Relaxed point defects in ZrNbN2 (P63/mmc)

Each is one defect in a periodic cell, named by the atoms that it adds and removes. Nearby atoms may have rearranged, and its site needn't be the most stable one. Unless it was free, the lattice is the bulk crystal's, which may come from another functional.

One N vacancy (N35Nb18Zr18), relaxed in r2SCAN:
71
Lattice="-9.2668 0 0 4.6334 -8.0253 0 0 0 10.9564" pbc="T T T"
Zr 0 -5.363 0.009
Zr -7.712 -2.669 0.009
Zr -1.555 -2.669 0.009
N -3.08 -7.139 1.412
N 0 -7.142 1.405
N 3.08 -7.139 1.412
N -1.553 -4.464 1.397
N 1.553 -4.464 1.397
N -4.633 -4.448 1.412
N -6.171 -1.779 1.405
N -3.096 -1.779 1.405
N 0 -1.773 1.397
Nb -4.633 -6.242 2.744
Nb -1.545 -6.241 2.743
Nb 1.545 -6.241 2.743
Nb -6.178 -3.567 2.743
Nb -3.089 -3.567 2.743
Nb 0 -3.567 2.738
Nb -7.723 -0.892 2.743
Nb -1.544 -0.892 2.743
Nb -4.633 -0.892 2.758
N -3.087 -7.135 4.068
N 0 -7.141 4.088
N 3.087 -7.135 4.068
N -4.633 -4.456 4.068
N -1.547 -4.46 4.093
N 1.547 -4.46 4.093
N -6.172 -1.78 4.088
N -3.095 -1.78 4.088
N 0 -1.781 4.093
Zr -4.633 -7.973 5.545
Zr -1.576 -8.007 5.495
Zr 1.576 -8.007 5.495
Zr -6.132 -5.376 5.545
Zr -3.134 -5.376 5.545
Zr 0 -5.372 5.483
Zr -7.704 -2.664 5.483
Zr -4.633 -2.712 5.495
Zr -1.563 -2.664 5.483
N -1.501 -6.236 6.898
N 1.501 -6.236 6.898
N 0 -3.567 6.866
N -6.205 -3.532 6.898
N -3.062 -3.532 6.898
N -7.705 -0.932 6.898
N -4.633 -0.892 6.863
N -1.562 -0.932 6.898
Nb -3.026 -7.17 8.185
Nb 3.026 -7.17 8.185
Nb 0 -7.137 8.228
Nb -1.539 -4.456 8.217
Nb 1.539 -4.456 8.217
Nb -4.633 -4.385 8.185
Nb -6.175 -1.782 8.228
Nb -3.092 -1.782 8.228
Nb 0 -1.789 8.217
N -4.633 -6.242 9.373
N -1.52 -6.196 9.563
N 1.52 -6.196 9.563
N -6.23 -3.569 9.563
N -3.037 -3.569 9.563
N 0 -3.567 9.555
N -7.75 -0.936 9.563
N -4.633 -0.892 9.559
N -1.517 -0.936 9.563
Zr -4.633 -7.973 10.923
Zr -1.558 -8.018 10.939
Zr 1.558 -8.018 10.939
Zr -6.133 -5.376 10.923
Zr -3.134 -5.376 10.923
Zr -4.633 -2.69 10.939
